Relaxed surfaces of HgZnSeS (R3m)

Miller indices refer to the conventional cell with roughly a = 4.1 Å, c = 20.3 Å. A slab's termination, or an adsorbate's site, needn't be the most stable one. Unless it was free, the lattice is the bulk crystal's, which may come from another functional.

A (11-20) slab with H added as an adsorbate (1 H, 4 Hg, 4 S, 4 Se and 4 Zn atoms, net moment 0.8 μB), relaxed in r2SCAN with the first 8 atoms held:
17
Lattice="7.0858 0 0 2.3619 6.7016 0 0 0 20.2765" pbc="T T F"
S 4.573 0.896 5.658
Se 2.257 3.972 5.773
Zn 4.365 3.021 6.342
Hg 9.045 6.474 6.264
S 1.181 0.965 7.865
Zn 1.181 3.28 7.865
Se 5.905 4.053 7.865
Hg 5.905 6.694 7.865
Zn 4.746 3.227 9.942
Se 2.352 4.046 9.881
S 4.726 0.899 10.02
Hg 0.094 0.101 10.117
Hg 5.036 6.618 11.433
Zn 7.957 3.394 11.653
Se 5.703 4.082 12.015
H 3.148 2.525 12.887
S 1.952 1.937 13.094

A (11-20) slab with H added as an adsorbate (1 H, 4 Hg, 4 S, 4 Se and 4 Zn atoms, net moment 0.3 μB), relaxed in r2SCAN with the first 8 atoms held:
17
Lattice="7.0858 0 0 2.3619 6.7016 0 0 0 20.2765" pbc="T T F"
S 4.573 0.896 5.658
Se 2.257 3.972 5.773
Zn 4.365 3.021 6.342
Hg 9.045 6.474 6.264
S 1.181 0.965 7.865
Zn 1.181 3.28 7.865
Se 5.905 4.053 7.865
Hg 5.905 6.694 7.865
S 4.938 1.05 9.74
Se 2.392 4.108 9.892
Zn 4.784 3.41 10.022
Hg 0.415 0.058 10.182
H 4.346 0.615 10.889
Zn 7.983 3.121 11.5
Se 5.836 3.862 12.126
S 1.002 1.041 12.338
Hg 5.654 6.51 12.749

A (11-20) slab with H added as an adsorbate (1 H, 4 Hg, 4 S, 4 Se and 4 Zn atoms, net moment 0.8 μB), relaxed in r2SCAN with the first 8 atoms held:
17
Lattice="7.0858 0 0 2.3619 6.7016 0 0 0 20.2765" pbc="T T F"
S 4.573 0.896 5.658
Se 2.257 3.972 5.773
Zn 4.365 3.021 6.342
Hg 9.045 6.474 6.264
S 1.181 0.965 7.865
Zn 1.181 3.28 7.865
Se 5.905 4.053 7.865
Hg 5.905 6.694 7.865
Zn 4.68 3.213 9.84
Se 2.337 4.036 9.941
S 4.816 0.871 9.986
Hg 0.417 0.154 10.358
Hg 3.173 0.857 11.702
Zn 8.061 3.038 11.677
Se 5.942 4.238 11.754
H 5.321 3.466 12.838
S 1.516 1.52 13.217

A (11-20) slab (4 Hg, 4 S, 4 Se and 4 Zn atoms), relaxed in r2SCAN with the first 8 atoms held:
16
Lattice="7.0858 0 0 2.3619 6.7016 0 0 0 20.2765" pbc="T T F"
S 4.573 0.896 5.658
Se 2.257 3.972 5.773
Zn 4.365 3.021 6.342
Hg 9.045 6.474 6.264
S 1.181 0.965 7.865
Zn 1.181 3.28 7.865
Se 5.905 4.053 7.865
Hg 5.905 6.694 7.865
S 4.728 0.963 9.93
Se 2.405 4.128 9.869
Zn 4.763 3.292 9.974
Hg 0.067 0.128 10.084
Zn 8.011 3.1 11.431
Hg 5.559 6.47 11.566
Se 5.866 3.973 12.045
S 1.139 0.991 12.214
